Relaxed structures: Fm-3m BaO(100) on Fd-3m Si(100)

5 cells of BaO(100) on 5 of Si(100), with [03-1] along [01-3]; the film is strained by −1.6% and −1.6% in the plane and +1.3% along its normal. The learned potential PET-MAD placed the film on the substrate, for up to three pairs of terminations. DFT then relaxed up to 6 Å on each side of the interface, with the rest of the substrate held and the rest of the film rigid, and the same atoms of each slab alone.

The interface (35 Ba, 10 H, 35 O and 85 Si atoms), relaxed in r2SCAN+rVV10:
165
Lattice="3.8403 7.6806 0 -7.6806 3.8403 0 0 0 56" pbc="T T F"
H -1.918 1.659 6.653
H -5.758 5.5 6.653
H -1.918 5.5 6.653
H 1.923 5.5 6.653
H -1.918 9.34 6.653
H -5.766 3.691 7.803
H -1.926 3.691 7.803
H -5.766 7.531 7.803
H -1.926 7.531 7.803
H 1.915 7.531 7.803
Si -1.92 2.223 8.026
Si -5.761 6.063 8.026
Si -1.92 6.063 8.026
Si 1.92 6.063 8.026
Si -1.92 9.904 8.026
Si -0.001 1.895 9.318
Si -3.842 5.736 9.318
Si -0.001 5.736 9.318
Si -3.842 9.576 9.318
Si -0.001 9.576 9.318
Si -3.84 3.818 10.674
Si 0 3.818 10.674
Si -3.84 7.658 10.674
Si 0 7.658 10.674
Si -3.84 11.498 10.674
Si -5.761 3.842 12.03
Si -1.921 3.842 12.03
Si 1.92 3.842 12.03
Si -1.921 7.683 12.03
Si 1.92 7.683 12.03
Si -1.92 1.92 13.385
Si -5.76 5.76 13.385
Si -1.92 5.76 13.385
Si 1.92 5.76 13.385
Si -1.92 9.601 13.385
Si -3.84 1.92 14.742
Si 0 1.92 14.742
Si -3.84 5.76 14.742
Si 0 5.76 14.742
Si -3.84 9.601 14.742
Si 0 0 16.1
Si -3.84 3.84 16.1
Si 0 3.84 16.1
Si -3.84 7.681 16.1
Si 0 7.681 16.1
Si -5.76 3.84 17.458
Si -1.92 3.84 17.458
Si 1.92 3.84 17.458
Si -1.92 7.681 17.458
Si 1.92 7.681 17.458
Si -1.92 1.92 18.816
Si -5.76 5.76 18.816
Si -1.92 5.76 18.816
Si 1.92 5.76 18.816
Si -1.92 9.601 18.816
Si -3.84 1.92 20.174
Si 0 1.92 20.174
Si -3.84 5.76 20.174
Si 0 5.76 20.174
Si -3.84 9.601 20.174
Si 0 0 21.531
Si -3.84 3.84 21.531
Si 0 3.84 21.531
Si -3.84 7.681 21.531
Si 0 7.681 21.531
Si -5.76 3.84 22.889
Si -1.92 3.84 22.889
Si 1.92 3.84 22.889
Si -1.92 7.681 22.889
Si 1.92 7.681 22.889
Si -1.92 1.92 24.247
Si -5.76 5.76 24.247
Si -1.92 5.76 24.247
Si 1.92 5.76 24.247
Si -1.92 9.601 24.247
Si 0.007 5.694 25.589
Si -3.83 5.849 25.577
Si -0.003 9.522 25.586
Si -3.858 9.652 25.622
Si 0.003 1.926 25.665
Si -3.826 3.849 26.779
Si -0.008 7.573 26.964
Si -3.849 7.754 27.016
Si -0.02 0.018 27.064
Si 0.028 3.843 27.053
Si -5.659 3.826 28.256
Si -1.985 3.976 28.264
Si -1.908 7.681 28.34
Si 1.877 7.561 28.439
Si 1.904 4.063 28.506
Si -2.843 1.955 28.983
Si -4.817 5.87 28.995
Si -1.23 9.625 29.545
Si -2.545 5.8 29.609
Si 1.27 5.836 30.031
O 1.901 5.922 31.549
Ba 1.402 3.082 32.425
Ba -3.965 3.949 32.398
Ba -3.089 9.35 32.423
Ba -1.695 0.994 32.465
Ba -1.069 6.283 32.562
O -6.657 4.39 32.71
O -1.292 3.539 32.761
O -3.639 6.754 32.821
O -0.487 8.893 32.85
O 1.394 3.268 35.199
O 2.157 8.493 35.192
O -3.278 9.388 35.219
Ba -1.306 3.561 35.323
O -3.982 3.974 35.309
Ba -6.654 4.358 35.293
O -0.866 6.232 35.296
Ba -3.617 6.652 35.346
Ba -0.531 8.977 35.349
Ba 1.779 5.882 35.407
Ba -1.661 0.894 38.135
Ba 1.411 3.198 38.135
O -1.277 3.582 38.135
Ba -3.965 3.966 38.135
O -6.654 4.35 38.135
O 1.795 5.886 38.135
Ba -0.893 6.27 38.135
O -3.581 6.654 38.135
O -0.509 8.958 38.135
Ba -3.197 9.342 38.135
O -1.661 0.894 40.93
O 1.411 3.198 40.93
Ba -1.277 3.582 40.93
O -3.965 3.966 40.93
Ba -6.654 4.35 40.93
Ba 1.795 5.886 40.93
O -0.893 6.27 40.93
Ba -3.581 6.654 40.93
Ba -0.509 8.958 40.93
O -3.197 9.342 40.93
Ba -1.661 0.894 43.724
Ba 1.411 3.198 43.724
O -1.277 3.582 43.724
Ba -3.965 3.966 43.724
O -6.654 4.35 43.724
O 1.795 5.886 43.724
Ba -0.893 6.27 43.724
O -3.581 6.654 43.724
O -0.509 8.958 43.724
Ba -3.197 9.342 43.724
Ba -1.276 3.584 46.532
Ba -6.652 4.352 46.532
Ba 1.796 5.888 46.532
Ba -3.58 6.656 46.532
Ba -0.508 8.96 46.532
O -1.669 0.894 46.594
O 1.404 3.198 46.594
O -3.973 3.966 46.594
O -0.901 6.271 46.594
O -3.205 9.343 46.594
O -1.28 3.571 49.145
O -6.656 4.339 49.145
O 1.792 5.875 49.145
O -3.584 6.643 49.145
O -0.512 8.947 49.145
Ba -1.661 0.89 49.301
Ba 1.411 3.194 49.301
Ba -3.965 3.962 49.301
Ba -0.893 6.267 49.301
Ba -3.197 9.339 49.301

The strained slab of Fm-3m BaO(100) alone (35 Ba and 35 O atoms), relaxed in r2SCAN+rVV10:
70
Lattice="3.8403 7.6806 0 -7.6806 3.8403 0 0 0 30.24" pbc="T T F"
Ba -1.268 0.85 6.759
Ba -3.573 3.923 6.758
Ba -0.5 6.227 6.758
Ba -5.878 6.995 6.759
Ba -2.805 9.299 6.759
O -0.887 3.537 6.91
O -6.263 4.305 6.91
O 2.185 5.841 6.91
O -3.191 6.609 6.91
O -0.119 8.913 6.91
O -1.27 0.851 9.434
O -3.574 3.923 9.434
O -0.502 6.227 9.434
O -5.879 6.995 9.434
O -2.806 9.299 9.433
Ba -0.885 3.539 9.524
Ba -6.261 4.307 9.525
Ba 2.187 5.843 9.525
Ba -3.188 6.611 9.524
Ba -0.116 8.915 9.524
Ba -1.267 0.852 12.33
O -0.883 3.541 12.33
Ba -3.571 3.925 12.33
O -6.26 4.309 12.33
O 2.189 5.845 12.33
Ba -0.499 6.229 12.33
O -3.187 6.613 12.33
Ba -5.875 6.997 12.33
O -0.115 8.917 12.33
Ba -2.803 9.301 12.33
O -1.267 0.852 15.125
Ba -0.883 3.541 15.125
O -3.571 3.925 15.125
Ba -6.26 4.309 15.125
Ba 2.189 5.845 15.125
O -0.499 6.229 15.125
Ba -3.187 6.613 15.125
O -5.875 6.997 15.125
Ba -0.115 8.917 15.125
O -2.803 9.301 15.125
Ba -1.267 0.852 17.92
O -0.883 3.541 17.92
Ba -3.571 3.925 17.92
O -6.26 4.309 17.92
O 2.189 5.845 17.92
Ba -0.499 6.229 17.92
O -3.187 6.613 17.92
Ba -5.875 6.997 17.92
O -0.115 8.917 17.92
Ba -2.803 9.301 17.92
Ba -0.882 3.542 20.727
Ba -6.258 4.311 20.727
Ba 2.19 5.847 20.727
Ba -3.186 6.615 20.727
Ba -0.114 8.919 20.727
O -1.275 0.853 20.789
O -3.579 3.925 20.789
O -0.507 6.229 20.789
O -5.883 6.997 20.789
O -2.811 9.302 20.789
O -0.886 3.529 23.341
O -6.262 4.297 23.341
O 2.186 5.833 23.341
O -3.19 6.602 23.341
O -0.118 8.906 23.341
Ba -1.267 0.849 23.497
Ba -3.571 3.921 23.497
Ba -0.499 6.225 23.497
Ba -5.876 6.994 23.497
Ba -2.803 9.298 23.497
